Relaxed point defects in BaGeO3 (P212121)

Each is one defect in a periodic cell, named by the atoms that it adds and removes. Nearby atoms may have rearranged, and its site needn't be the most stable one. Unless it was free, the lattice is the bulk crystal's, which may come from another functional.

One interstitial F atom (Ba16FGe16O48, charge -1), loosely relaxed in r2SCAN:
81
Lattice="9.2501 -5.7348 0 -9.2501 -5.7348 0 0 0 -12.875" pbc="T T T"
F 1.503 -7.508 -12.65
O -1.308 -10.236 -12.272
O -5.975 -4.213 -12.328
O 3.286 -4.685 -12.148
O -1.385 -4.445 -12.098
Ge 1.51 -10.254 -11.995
O -3.469 -6.259 -11.898
Ge 6.158 -4.612 -11.9
Ge -3.2 -4.537 -11.886
O 5.859 -6.325 -11.759
O -7.918 -6.246 -11.809
Ge 1.525 -4.564 -11.666
Ba -0.86 -7.446 -11.216
Ba -5.632 -7.502 -11.071
Ba -0.95 -1.697 -11.132
Ba 3.512 -7.457 -11.006
O 1.293 -3.147 -10.673
O 1.12 -9.304 -10.588
O -3.407 -9.229 -10.61
O 1.185 -5.909 -10.627
O -3.561 -3.506 -10.539
O -1.306 -6.409 -8.783
O -5.791 -6.352 -8.677
O 8.085 -6.383 -8.71
O 3.593 -6.373 -8.614
Ba 1.043 -4.686 -8.293
Ba 1.069 -10.425 -8.223
Ba -3.583 -4.668 -8.19
Ba 5.701 -4.694 -8.242
O 3.412 -3.48 -7.611
O -1.184 -9.204 -7.527
O 3.39 -9.211 -7.504
Ge -1.563 -7.505 -7.469
O -1.188 -3.49 -7.548
Ge -6.124 -7.509 -7.423
Ge 3.164 -7.492 -7.367
Ge -1.475 -1.779 -7.425
O 1.358 -7.291 -7.172
O -3.348 -7.436 -7.098
O 5.976 -7.429 -7.114
O 1.33 -1.639 -7.115
O -1.02 -6.866 -5.854
O -0.967 -1.209 -5.778
O -5.632 -7.02 -5.742
O 3.676 -6.997 -5.694
Ge 0.766 -6.891 -5.515
Ge 5.489 -6.867 -5.458
Ge -3.84 -6.878 -5.436
O 5.739 -5.148 -5.361
Ge 0.829 -1.156 -5.436
O -3.542 -5.172 -5.278
O -8.107 -5.205 -5.173
O 1.122 -5.249 -5.073
Ba -1.265 -9.686 -4.656
Ba 3.385 -3.977 -4.662
Ba -1.251 -3.967 -4.624
Ba -5.873 -3.892 -4.521
O 1.034 -8.148 -4.352
O -3.499 -8.014 -4.165
O 1.12 -2.341 -4.196
O -3.359 -2.238 -4.187
O 8.042 -5.213 -2.322
O 3.507 -5.138 -2.263
O -5.617 -5.349 -2.204
O -1.203 -5.112 -2.203
Ba 1.279 -6.765 -2.104
O 3.542 -8.225 -1.992
Ba -3.39 -6.887 -1.758
Ba 5.922 -6.867 -1.786
Ba 1.301 -1.062 -1.85
O -1.105 -8.088 -1.372
Ge -0.82 -9.775 -1.092
Ge -5.403 -3.974 -1.149
O -0.959 -2.322 -1.092
O 3.419 -2.373 -1.035
Ge 3.772 -4.07 -0.921
Ge -0.798 -4.046 -0.892
O 0.961 -9.973 -0.831
O 5.577 -4.088 -0.662
O -3.645 -3.846 -0.643
O 0.942 -4.432 -0.5

One interstitial F atom (Ba16FGe16O48, charge +1), loosely relaxed in r2SCAN:
81
Lattice="9.2501 -5.7348 0 -9.2501 -5.7348 0 0 0 -12.875" pbc="T T T"
O -1.291 -10.313 -12.263
O -1.286 -4.517 -12.202
O 3.437 -4.495 -12.21
O -5.98 -4.53 -12.084
Ge -3.082 -4.626 -11.895
Ge 1.633 -4.603 -11.89
O -8.084 -6.303 -11.82
O -3.384 -6.329 -11.786
Ge 1.489 -10.349 -11.735
O 1.288 -6.301 -11.749
Ge 6.174 -4.677 -11.734
O 5.87 -6.364 -11.553
Ba -5.594 -7.534 -11.068
Ba -1.002 -7.493 -11.088
Ba 3.583 -7.576 -10.981
Ba -0.993 -1.892 -10.99
O -3.404 -3.515 -10.6
O 1.313 -3.478 -10.606
O -3.331 -9.197 -10.536
O 1.147 -9.235 -10.469
O -5.817 -6.35 -8.726
O 3.464 -6.368 -8.654
O 8.073 -6.356 -8.667
O -1.14 -6.344 -8.739
Ba 1.111 -4.668 -8.207
Ba 5.698 -4.726 -8.176
Ba -3.576 -4.641 -8.227
Ba 1.031 -10.403 -8.1
O -1.173 -3.476 -7.62
O 3.492 -3.433 -7.551
O 3.429 -9.207 -7.539
O -1.245 -9.139 -7.534
Ge -6.099 -7.467 -7.421
Ge 3.137 -7.498 -7.372
Ge -1.493 -7.418 -7.421
Ge -1.479 -1.777 -7.4
O 5.974 -7.474 -7.07
O 1.338 -7.397 -7.083
O -3.276 -7.198 -7.092
O 1.352 -1.679 -7.098
O -5.6 -6.878 -5.774
O -0.968 -6.876 -5.765
O 3.659 -6.97 -5.719
O -0.952 -1.263 -5.742
Ge -3.816 -6.85 -5.399
Ge 5.465 -6.871 -5.427
Ge 0.83 -6.816 -5.441
O 5.775 -5.162 -5.381
Ge 0.848 -1.135 -5.437
O -8.129 -5.153 -5.322
O 1.149 -5.112 -5.305
O -3.523 -5.215 -4.879
Ba -1.223 -9.613 -4.757
Ba 3.429 -3.953 -4.65
Ba -1.225 -3.917 -4.656
Ba -5.918 -3.921 -4.597
O -3.514 -8.083 -4.208
O 1.128 -7.94 -4.149
O -3.484 -2.247 -4.125
O 1.184 -2.243 -4.141
O 7.426 -5.06 -2.435
O -0.322 -10.555 -2.263
O 3.643 -5.152 -2.238
O -5.88 -5.085 -2.155
O -1.044 -5.046 -2.247
Ba -3.383 -6.553 -2.004
Ba 1.22 -6.8 -1.777
Ba 5.758 -7.039 -1.691
Ba 1.38 -1.196 -1.735
O -5.54 -8.022 -1.181
O -1.267 -7.953 -1.216
O -1.074 -2.234 -1.07
Ge -1.419 -9.647 -1.042
O 3.416 -8.021 -1.018
Ge 3.965 -3.99 -0.999
Ge -0.726 -3.936 -0.951
Ge -5.503 -3.984 -0.871
O 1.077 -4.022 -0.651
O 5.778 -4.123 -0.574
O -3.688 -4.034 -0.639
F 1.005 -9.447 -0.38

One interstitial F atom (Ba16FGe16O48, atomic moments summing to 0.9 μB), loosely relaxed in r2SCAN:
81
Lattice="9.2501 -5.7348 0 -9.2501 -5.7348 0 0 0 -12.875" pbc="T T T"
F 1.38 -7.09 -12.447
O -5.96 -4.352 -12.262
O -1.325 -10.267 -12.244
O 3.26 -4.706 -12.189
O -1.362 -4.525 -12.149
Ge 1.507 -10.32 -11.93
Ge -3.174 -4.598 -11.881
Ge 6.141 -4.636 -11.899
O -7.983 -6.305 -11.768
O -3.454 -6.315 -11.802
Ge 1.512 -4.536 -11.819
O 5.832 -6.343 -11.735
Ba -1.03 -7.55 -11.156
Ba -5.642 -7.52 -11.055
Ba -1.04 -1.749 -11.11
Ba 3.583 -7.547 -11.033
O 1.086 -5.819 -10.663
O 1.151 -9.273 -10.587
O -3.437 -9.24 -10.62
O -3.493 -3.505 -10.571
O 1.24 -3.28 -10.633
O -1.303 -6.404 -8.758
O -5.829 -6.362 -8.686
O 3.523 -6.41 -8.666
O 8.046 -6.392 -8.708
Ba 1.032 -10.436 -8.214
Ba -3.605 -4.691 -8.193
Ba 1.018 -4.68 -8.153
Ba 5.666 -4.714 -8.236
O -1.228 -9.22 -7.564
O -1.22 -3.492 -7.561
O 3.386 -3.483 -7.618
O 3.376 -9.235 -7.51
Ge -1.586 -7.521 -7.462
Ge -6.153 -7.511 -7.423
Ge 3.125 -7.518 -7.392
Ge -1.513 -1.781 -7.419
O 1.316 -7.348 -7.18
O -3.372 -7.444 -7.1
O 5.937 -7.438 -7.11
O 1.3 -1.672 -7.108
O -1.043 -6.921 -5.835
O -1 -1.231 -5.768
O -5.658 -7.014 -5.747
O 3.626 -6.99 -5.728
Ge 0.748 -6.903 -5.521
Ge 5.434 -6.88 -5.458
Ge -3.863 -6.886 -5.439
Ge 0.798 -1.159 -5.436
O -3.566 -5.178 -5.29
O 5.707 -5.166 -5.339
O -8.142 -5.198 -5.226
O 1.087 -5.226 -5.204
Ba -1.29 -9.697 -4.663
Ba 3.352 -3.966 -4.674
Ba -1.294 -3.959 -4.648
Ba -5.903 -3.917 -4.552
O 1.036 -8.118 -4.317
O -3.529 -8.013 -4.159
O -3.451 -2.259 -4.179
O 1.096 -2.318 -4.173
O 8.094 -5.173 -2.295
O -1.199 -5.126 -2.258
O 3.476 -5.118 -2.29
O -5.681 -5.291 -2.23
Ba 1.257 -6.782 -2.071
Ba -3.402 -6.859 -1.775
Ba 5.903 -6.844 -1.804
Ba 1.266 -1.056 -1.824
O 3.52 -8.138 -1.674
O -1.122 -8.058 -1.255
Ge -5.423 -4.002 -1.085
O -1.044 -2.318 -1.099
Ge -0.809 -9.751 -1.041
Ge 3.777 -4.055 -0.957
O 3.43 -2.355 -1.006
Ge -0.86 -4.04 -0.949
O 0.978 -9.888 -0.739
O 5.572 -4.124 -0.668
O -3.638 -3.99 -0.657
O 0.926 -4.321 -0.606

One interstitial H atom (Ba16Ge16HO48, charge +1), loosely relaxed in r2SCAN:
81
Lattice="9.2501 -5.7348 0 -9.2501 -5.7348 0 0 0 -12.875" pbc="T T T"
O -1.299 -10.219 -12.21
O -5.938 -4.509 -12.213
O -1.308 -4.484 -12.182
O 3.324 -4.466 -12.191
Ge 1.513 -10.332 -11.904
Ge -3.109 -4.59 -11.882
Ge 1.527 -4.603 -11.913
Ge 6.157 -4.59 -11.877
O -3.4 -6.302 -11.751
O 1.235 -6.316 -11.809
O -8.03 -6.298 -11.678
O 5.843 -6.298 -11.74
Ba -5.652 -7.515 -11.09
Ba -1.027 -7.52 -11.117
Ba 3.591 -7.541 -11.092
Ba -1.046 -1.786 -11.09
O -3.418 -9.21 -10.583
O 1.2 -9.174 -10.644
O -3.421 -3.487 -10.573
O 1.187 -3.519 -10.594
O -5.752 -6.399 -8.704
O -1.186 -6.383 -8.669
O 3.406 -6.364 -8.672
O 8.028 -6.39 -8.717
Ba 1.018 -10.43 -8.342
Ba 1.031 -4.69 -8.286
Ba -3.538 -4.696 -8.234
Ba 5.591 -4.671 -8.237
O -1.221 -9.264 -7.602
O 3.392 -9.243 -7.643
Ge -1.509 -7.561 -7.434
Ge 3.11 -7.544 -7.432
Ge -6.149 -7.434 -7.37
O -1.132 -3.42 -7.41
O 3.295 -3.433 -7.431
Ge -1.508 -1.717 -7.377
O -3.3 -7.478 -7.09
O 1.306 -7.378 -7.104
O 5.936 -7.404 -7.084
O 1.325 -1.418 -7.057
O -1.017 -0.999 -5.764
O -0.994 -7.084 -5.742
O 3.581 -7.124 -5.731
O -5.575 -6.829 -5.747
Ge 0.775 -6.987 -5.442
Ge -3.774 -6.881 -5.449
Ge 5.362 -6.881 -5.445
Ge 0.769 -0.93 -5.411
O -3.351 -5.198 -5.303
O 5.526 -5.154 -5.331
O 1.097 -10.689 -5.165
O 1.114 -5.439 -4.773
Ba -5.609 -4.043 -4.664
Ba -1.563 -9.748 -4.638
H 1.051 -9.265 -4.625
Ba -1.2 -3.855 -4.569
Ba 3.28 -3.845 -4.56
O 1.099 -8.308 -4.254
O -3.469 -2.235 -4.154
O 1.089 -2.126 -4.192
O -3.558 -8.001 -4.138
O -5.689 -5.098 -2.275
O 8.096 -5.088 -2.285
O -1.133 -5.093 -2.237
O 3.542 -5.1 -2.244
Ba 1.285 -6.718 -1.852
Ba -3.334 -6.77 -1.759
Ba 1.278 -1.025 -1.757
Ba 5.88 -6.783 -1.743
O -1.051 -7.987 -1.173
O 3.499 -7.994 -1.16
O 3.533 -2.255 -1.184
O -1.09 -2.249 -1.156
Ge -0.793 -9.7 -1.006
Ge -5.421 -3.958 -0.989
Ge -0.801 -3.954 -0.967
Ge 3.852 -3.952 -0.975
O 1.002 -9.852 -0.703
O -3.623 -4.015 -0.65
O 1.003 -4.038 -0.681
O 5.645 -4.025 -0.653

One interstitial H atom (Ba16Ge16HO48, charge -1), loosely relaxed in r2SCAN:
81
Lattice="9.2501 -5.7348 0 -9.2501 -5.7348 0 0 0 -12.875" pbc="T T T"
O -1.232 -10.134 -12.314
O 3.266 -4.519 -12.273
O -5.919 -4.515 -12.238
O -1.361 -4.329 -12.192
O 5.858 -6.185 -11.95
Ge 6.249 -4.478 -12.017
Ge -3.16 -4.461 -11.896
Ge 1.488 -4.445 -11.893
Ge 1.54 -10.234 -11.84
O -3.413 -6.179 -11.755
Ba 3.589 -7.359 -11.192
O 1.162 -6.002 -11.203
Ba -1.031 -1.595 -11.211
Ba -1.049 -7.497 -11.1
Ba -5.641 -7.438 -11.09
O -7.989 -6.022 -11.055
O 1.287 -8.887 -10.767
O 1.229 -3.134 -10.782
O -3.392 -9.192 -10.648
O -3.474 -3.351 -10.594
O 3.647 -6.39 -8.754
O 8.004 -6.37 -8.756
O -1.364 -6.303 -8.697
Ba 1.065 -10.465 -8.568
O -5.627 -6.392 -8.65
Ba 1.006 -4.763 -8.613
Ba -3.562 -4.622 -8.28
Ba 5.691 -4.649 -8.307
O -1.068 -9.182 -7.76
O 3.288 -9.207 -7.629
O 3.246 -3.492 -7.619
Ge -1.481 -7.516 -7.453
Ge 3.088 -7.47 -7.507
O -1.011 -3.446 -7.543
Ge -1.443 -1.762 -7.452
Ge -6.112 -7.499 -7.404
O 1.362 -7.018 -7.261
O -3.277 -7.703 -7.059
O 6.015 -7.577 -7.132
O 1.387 -1.339 -7.101
O 3.672 -7.085 -5.815
O -0.957 -6.986 -5.82
O -0.959 -1.061 -5.841
O -5.576 -7.101 -5.714
Ge -3.767 -7 -5.466
Ge 5.461 -6.978 -5.518
O -3.491 -5.271 -5.484
Ge 0.909 -7.321 -5.422
O 5.681 -5.249 -5.426
Ge 0.803 -1.168 -5.405
Ba -1.139 -4.229 -4.766
Ba 3.257 -4.165 -4.776
Ba -5.749 -4.064 -4.775
Ba -1.379 -9.777 -4.72
O 1.132 -5.706 -4.638
O -8.092 -5.383 -4.628
O 1.049 -2.548 -4.372
O -3.456 -2.336 -4.207
O -3.439 -8.004 -4.09
H 0.923 -9.611 -3.189
O 0.367 -8.904 -2.824
O -5.673 -5.037 -2.326
O -1.259 -5.019 -2.261
O 3.568 -4.995 -2.304
O 7.88 -5.066 -2.217
Ba 1.26 -0.992 -2.085
Ba 1.237 -6.57 -2.039
Ba 5.888 -6.75 -1.85
Ba -3.328 -6.79 -1.723
Ge -0.636 -9.555 -1.21
O 3.386 -7.949 -1.175
O -1.018 -2.171 -1.179
O 3.379 -2.177 -1.095
Ge -5.473 -3.906 -1.02
Ge -0.859 -3.893 -1.003
Ge 3.808 -3.865 -1.005
O -1.017 -7.853 -0.898
O 1.039 -10.126 -0.672
O 0.928 -4.167 -0.71
O -3.668 -3.882 -0.667
O 5.587 -3.786 -0.682

One interstitial H atom (Ba16Ge16HO48, atomic moments summing to 0.7 μB), loosely relaxed in r2SCAN:
81
Lattice="9.2501 -5.7348 0 -9.2501 -5.7348 0 0 0 -12.875" pbc="T T T"
O -1.329 -10.224 -12.201
O -5.958 -4.543 -12.229
O -1.322 -4.541 -12.229
O 3.312 -4.499 -12.196
Ge 1.494 -10.364 -11.897
Ge -3.122 -4.638 -11.927
Ge 1.518 -4.624 -11.897
Ge 6.125 -4.618 -11.881
O -8.066 -6.336 -11.759
O -3.414 -6.349 -11.801
O 1.221 -6.336 -11.774
O 5.838 -6.328 -11.726
Ba 3.581 -7.584 -11.121
Ba -5.677 -7.49 -11.095
Ba -1.05 -7.538 -11.134
Ba -1.048 -1.841 -11.096
O -3.461 -9.233 -10.593
O 1.169 -9.231 -10.619
O -3.42 -3.518 -10.631
O 1.179 -3.519 -10.599
O -5.895 -5.877 -8.898
O 3.409 -6.468 -8.725
O -1.171 -6.398 -8.725
O 7.97 -6.353 -8.732
H -5.924 -4.99 -8.458
Ba 0.794 -10.387 -8.248
Ba 1.086 -4.742 -8.235
Ba 5.553 -4.732 -8.232
Ba -3.391 -4.603 -8.22
O 3.389 -9.301 -7.617
Ge -6.128 -7.574 -7.605
O -1.114 -3.443 -7.626
O -1.375 -9.216 -7.546
Ge 3.08 -7.59 -7.443
Ge -1.572 -7.493 -7.432
Ge -1.487 -1.753 -7.43
O 3.331 -3.616 -7.294
O -3.358 -7.276 -7.188
O 1.309 -1.578 -7.225
O 1.29 -7.495 -7.106
O 5.961 -7.5 -7.099
O -5.688 -6.852 -5.935
O 3.622 -7.086 -5.791
O -1.025 -6.973 -5.783
O -0.972 -1.222 -5.786
Ge 0.772 -6.897 -5.46
Ge 5.412 -6.913 -5.464
Ge -3.918 -6.808 -5.523
Ge 0.849 -1.095 -5.534
O 1.084 -5.193 -5.314
O 5.684 -5.2 -5.342
O -8.205 -5.108 -5.348
O -3.533 -5.125 -5.282
Ba -5.937 -3.961 -4.668
Ba -1.335 -9.678 -4.645
Ba -1.259 -3.906 -4.649
Ba 3.327 -3.902 -4.64
O -3.609 -7.966 -4.258
O 1.076 -8.008 -4.162
O 1.164 -2.201 -4.226
O -3.493 -2.253 -4.146
O -5.765 -5.118 -2.295
O -1.104 -5.105 -2.292
O 3.501 -5.109 -2.256
O 8.107 -5.121 -2.269
Ba -3.364 -6.777 -1.859
Ba 1.268 -6.784 -1.82
Ba 5.877 -6.791 -1.788
Ba 1.256 -1.054 -1.815
O -1.111 -8.012 -1.191
O -1.107 -2.28 -1.156
O 3.507 -8.019 -1.141
O 3.53 -2.262 -1.134
Ge -0.818 -9.717 -0.996
Ge -5.446 -3.993 -1.011
Ge -0.795 -3.984 -0.999
Ge 3.826 -3.973 -0.982
O 0.98 -9.822 -0.681
O -3.645 -4.084 -0.7
O 1 -4.064 -0.675
O 5.621 -4.084 -0.67

One interstitial Ag atom (AgBa16Ge16O48, charge +1), loosely relaxed in r2SCAN:
81
Lattice="9.2501 -5.7348 0 -9.2501 -5.7348 0 0 0 -12.875" pbc="T T T"
O -1.301 -10.235 -12.209
O 3.269 -4.592 -12.233
O -6.007 -4.501 -12.231
O -1.369 -4.451 -12.152
Ge 1.434 -10.374 -11.936
Ge -3.161 -4.64 -11.884
Ge 1.462 -4.616 -11.905
Ge 6.156 -4.635 -11.898
O -8.056 -6.355 -11.791
O -3.435 -6.357 -11.809
O 1.132 -6.318 -11.744
O 5.877 -6.347 -11.748
Ba 3.552 -7.355 -11.242
Ba -5.671 -7.653 -11.122
Ba -1.092 -7.553 -11.092
Ba -1.027 -1.819 -11.086
O -3.446 -9.267 -10.602
O 1.197 -9.3 -10.575
O 1.202 -3.501 -10.599
O -3.593 -3.618 -10.531
Ag -5.76 -4.429 -9.841
O -5.748 -6.429 -8.758
O -1.202 -6.4 -8.682
O 3.388 -6.425 -8.731
O 8.015 -6.365 -8.713
Ba 1.076 -4.736 -8.235
Ba 5.593 -4.731 -8.23
Ba 0.83 -10.406 -8.112
Ba -3.338 -4.663 -8.004
O 3.406 -9.287 -7.679
O 3.377 -3.448 -7.559
O -1.342 -9.232 -7.538
Ge 3.082 -7.578 -7.468
O -1.092 -3.436 -7.536
Ge -6.144 -7.47 -7.418
Ge -1.558 -7.514 -7.392
Ge -1.486 -1.745 -7.404
O 1.291 -7.515 -7.112
O 5.962 -7.486 -7.109
O -3.344 -7.35 -7.079
O 1.316 -1.558 -7.126
O 3.618 -7.084 -5.812
O -1.006 -6.988 -5.751
O -5.648 -6.893 -5.769
O -0.994 -1.169 -5.761
Ge 0.797 -6.9 -5.464
Ge 5.404 -6.905 -5.475
Ge -3.856 -6.847 -5.412
O 5.665 -5.188 -5.357
Ge 0.806 -1.091 -5.44
O 1.108 -5.192 -5.347
O -8.18 -5.117 -5.251
O -3.507 -5.153 -5.21
Ba 3.336 -3.93 -4.659
Ba -1.343 -9.673 -4.622
Ba -5.916 -3.933 -4.615
Ba -1.235 -3.908 -4.594
O -3.574 -8.014 -4.159
O 1.107 -7.996 -4.155
O -3.501 -2.259 -4.168
O 1.118 -2.253 -4.187
O -5.756 -5.108 -2.261
O 3.486 -5.108 -2.294
O 8.094 -5.114 -2.275
O -1.17 -5.096 -2.231
Ba -3.392 -6.768 -1.809
Ba 1.217 -6.762 -1.827
Ba 5.886 -6.788 -1.828
Ba 1.255 -1.06 -1.805
O -1.14 -7.997 -1.162
O 3.489 -7.986 -1.175
O 3.504 -2.293 -1.113
O -1.123 -2.249 -1.145
Ge -0.835 -9.7 -1.015
Ge -5.451 -3.953 -1.002
Ge -0.857 -3.956 -0.959
Ge 3.813 -4.001 -0.999
O 0.964 -9.794 -0.704
O 0.944 -4.058 -0.668
O 5.608 -4.105 -0.67
O -3.662 -4.032 -0.643

One interstitial Ag atom (AgBa16Ge16O48, charge +3), loosely relaxed in r2SCAN:
81
Lattice="9.2501 -5.7348 0 -9.2501 -5.7348 0 0 0 -12.875" pbc="T T T"
O -1.003 -10.091 -12.18
O 3.329 -4.465 -12.206
O -6.157 -4.671 -12.117
O -1.467 -4.43 -12.072
Ge 1.105 -10.471 -11.968
Ge -3.245 -4.691 -11.9
Ge 1.508 -4.542 -11.914
O -3.467 -6.399 -11.825
O 1.202 -6.255 -11.795
Ge 6.404 -4.547 -11.837
O 1.073 -0.715 -11.837
O 6.112 -6.249 -11.689
Ba 3.713 -6.959 -11.312
Ba -1.078 -7.367 -11.094
Ba -5.669 -7.627 -11.023
Ba -1 -1.934 -10.936
O -3.229 -9.181 -10.562
O 1.238 -3.483 -10.572
O 1.31 -9.487 -10.466
O -3.885 -3.762 -10.492
Ag -5.918 -4.003 -10.247
O 3.365 -6.276 -8.762
O -1.214 -6.395 -8.667
O -5.872 -6.279 -8.708
O 8.03 -6.346 -8.672
O 3.379 -9.177 -8.3
Ba 1.078 -4.665 -8.179
Ba 5.655 -4.683 -8.188
Ba 0.84 -10.506 -7.979
Ba -3.431 -4.744 -7.975
O -1.157 -3.468 -7.668
O 3.423 -3.399 -7.669
Ge 3.045 -7.54 -7.632
O -1.301 -9.243 -7.48
Ge -1.533 -7.525 -7.382
Ge -6.164 -7.447 -7.437
Ge -1.505 -1.783 -7.417
O 1.298 -7.615 -7.161
O 5.945 -7.544 -7.163
O -3.328 -7.379 -7.075
O 1.29 -1.678 -7.085
O 3.631 -7.43 -5.949
O -5.659 -6.929 -5.766
O -0.962 -6.99 -5.749
O -1.028 -1.276 -5.746
Ge 0.845 -6.982 -5.485
Ge 5.372 -7.031 -5.519
Ge -3.868 -6.897 -5.415
O 1.216 -5.285 -5.355
O 5.555 -5.304 -5.378
Ge 0.77 -1.19 -5.408
O -8.199 -5.214 -5.229
O -3.54 -5.2 -5.186
Ba -1.388 -9.738 -4.666
Ba -1.231 -4.011 -4.622
Ba 3.352 -3.918 -4.612
Ba -5.961 -4.034 -4.498
O -3.57 -8.062 -4.16
O 1.14 -8.059 -4.156
O -3.539 -2.336 -4.171
O 1.078 -2.345 -4.149
O 8.132 -5.094 -2.254
O 3.641 -5.08 -2.206
O -1.218 -5.03 -2.163
O -5.84 -5.092 -2.109
Ba 5.907 -6.786 -1.873
Ba -3.388 -6.714 -1.863
Ba 1.254 -6.641 -1.896
Ba 1.25 -1.16 -1.787
O -1.075 -7.906 -1.214
Ge -0.755 -9.594 -1.108
O 3.601 -2.251 -1.102
O 3.411 -7.933 -0.976
Ge 3.988 -3.932 -0.953
O -1.178 -2.201 -1.009
Ge -5.592 -3.907 -0.876
Ge -0.897 -3.901 -0.891
O 1.052 -9.735 -0.726
O -3.793 -3.964 -0.552
O 0.91 -3.981 -0.638
O 5.79 -4.044 -0.592

One interstitial Ag atom (AgBa16Ge16O48, charge -1), loosely relaxed in r2SCAN:
81
Lattice="9.2501 -5.7348 0 -9.2501 -5.7348 0 0 0 -12.875" pbc="T T T"
O 7.776 -5.067 -12.64
O -5.345 -4.631 -12.413
O 3.21 -4.569 -12.233
O -1.495 -4.338 -12.143
Ge 6.135 -4.686 -12.008
Ge -3.394 -4.598 -12
O -8.056 -6.389 -11.913
O -3.359 -6.36 -11.915
Ge 1.413 -4.603 -11.844
O 1.137 -6.309 -11.595
O 5.746 -6.345 -11.619
Ge 1.332 -10.394 -11.414
Ba 3.536 -7.449 -11.338
Ba -5.682 -7.496 -11.246
Ba -1.02 -1.729 -11.135
Ba -1.158 -7.48 -11.047
O -3.386 -9.237 -10.767
O -0.101 -9.8 -10.506
O -3.642 -3.639 -10.525
O 1.184 -3.467 -10.549
Ag -6.022 -4.432 -9.861
O -5.539 -6.447 -8.753
O 3.395 -6.433 -8.767
O 8.012 -6.43 -8.694
O -1.162 -6.361 -8.6
Ba 5.637 -4.758 -8.402
Ba 1.097 -4.701 -8.227
Ba 0.71 -10.364 -8.096
Ba -3.349 -4.633 -8.098
O 3.445 -9.269 -7.637
Ge 3.1 -7.562 -7.481
O 3.45 -3.442 -7.525
O -1.428 -9.203 -7.448
Ge -6.045 -7.451 -7.427
O -1.081 -3.466 -7.417
Ge -1.47 -1.773 -7.359
Ge -1.56 -7.475 -7.329
O 1.402 -1.524 -7.162
O 1.313 -7.491 -7.086
O 5.977 -7.461 -7.086
O -3.329 -7.249 -7.032
O 3.631 -6.998 -5.836
O -5.623 -6.85 -5.756
O -0.925 -1.128 -5.762
O -0.971 -6.985 -5.688
Ge 5.412 -6.844 -5.474
Ge 0.887 -1.051 -5.471
Ge -3.839 -6.773 -5.364
Ge 0.831 -6.844 -5.441
O 1.119 -5.13 -5.38
O -8.135 -5.071 -5.294
O 5.701 -5.137 -5.348
O -3.473 -5.086 -5.165
Ba -5.901 -3.867 -4.666
Ba 3.36 -3.889 -4.657
Ba -1.294 -9.639 -4.619
Ba -1.194 -3.832 -4.471
O -3.483 -2.187 -4.163
O 1.197 -2.208 -4.219
O -3.551 -7.981 -4.149
O 1.169 -7.916 -4.121
O -0.668 -10.69 -2.385
O -5.663 -5.079 -2.419
O 3.333 -5.101 -2.326
O -1.103 -5.232 -2.214
Ba 6.021 -6.754 -1.815
Ba -3.327 -6.847 -1.749
Ba 1.227 -6.808 -1.716
Ba 1.344 -0.977 -1.75
O -1.034 -2.325 -1.454
O 3.624 -7.978 -1.288
Ge -5.233 -3.944 -1.167
O 3.511 -2.304 -1.153
O -1.126 -8.091 -0.977
Ge -0.962 -4.003 -0.965
Ge 3.715 -4.026 -1.019
Ge -0.581 -9.749 -0.912
O -3.381 -3.931 -0.913
O 5.504 -4.195 -0.767
O 0.859 -4.123 -0.604
O 1.115 -9.649 -0.279

One interstitial Ag atom (AgBa16Ge16O48, atomic moments summing to 0.6 μB), loosely relaxed in r2SCAN:
81
Lattice="9.2501 -5.7348 0 -9.2501 -5.7348 0 0 0 -12.875" pbc="T T T"
O -5.987 -4.456 -12.308
O -1.334 -10.229 -12.223
O 3.273 -4.556 -12.235
O -1.337 -4.456 -12.195
Ge 1.471 -10.362 -11.907
O -8.07 -6.356 -11.9
O -3.413 -6.334 -11.854
Ge -3.141 -4.609 -11.896
Ge 1.472 -4.598 -11.905
Ge 6.13 -4.622 -11.912
O 5.858 -6.34 -11.789
O 1.149 -6.301 -11.746
Ba 3.551 -7.407 -11.254
Ba -5.68 -7.555 -11.143
Ba -1.087 -7.549 -11.101
Ba -1.027 -1.803 -11.118
O -3.477 -9.266 -10.605
O 1.023 -9.236 -10.638
O 1.205 -3.491 -10.592
O -3.451 -3.548 -10.545
Ag -5.777 -4.446 -9.802
O -5.658 -6.536 -8.699
O 3.415 -6.451 -8.743
O -1.198 -6.412 -8.673
O 8.034 -6.374 -8.736
Ba 1.073 -4.755 -8.24
Ba 5.6 -4.726 -8.234
Ba 0.87 -10.413 -8.14
Ba -3.365 -4.683 -8.025
O 3.441 -9.291 -7.5
O -1.318 -9.243 -7.536
O -1.102 -3.434 -7.529
Ge 3.111 -7.572 -7.448
Ge -6.114 -7.539 -7.366
Ge -1.548 -7.526 -7.384
O 3.363 -3.537 -7.432
Ge -1.478 -1.737 -7.415
O 1.313 -7.49 -7.106
O 5.971 -7.447 -7.112
O 1.339 -1.574 -7.113
O -3.329 -7.378 -7.045
O 3.631 -6.989 -5.804
O -0.982 -1.153 -5.776
O -0.993 -6.992 -5.745
O -5.637 -6.94 -5.712
Ge 0.808 -6.884 -5.462
Ge 5.421 -6.868 -5.475
Ge -3.844 -6.864 -5.38
Ge 0.817 -1.095 -5.438
O 1.094 -5.171 -5.343
O 5.702 -5.157 -5.336
O -3.495 -5.167 -5.207
O -8.161 -5.125 -5.227
Ba -1.31 -9.66 -4.618
Ba -5.901 -3.901 -4.631
Ba -1.234 -3.89 -4.588
Ba 3.337 -3.936 -4.623
O 1.128 -7.978 -4.153
O 1.107 -2.264 -4.187
O -3.485 -2.246 -4.187
O -3.532 -8.025 -4.128
O -5.701 -5.12 -2.331
O -1.136 -5.109 -2.261
O 3.485 -5.117 -2.282
O 8.107 -5.103 -2.279
Ba -3.373 -6.761 -1.811
Ba 1.232 -6.779 -1.819
Ba 5.909 -6.765 -1.847
Ba 1.271 -1.015 -1.833
O 3.53 -7.976 -1.272
O -1.13 -7.996 -1.179
O -1.103 -2.256 -1.207
O 3.501 -2.278 -1.152
Ge -5.424 -3.948 -1.073
Ge -0.815 -9.698 -1.008
Ge -0.831 -3.959 -0.995
Ge 3.802 -3.984 -1.006
O 0.975 -9.78 -0.697
O 0.969 -4.056 -0.681
O 5.595 -4.076 -0.683
O -3.632 -4.011 -0.672
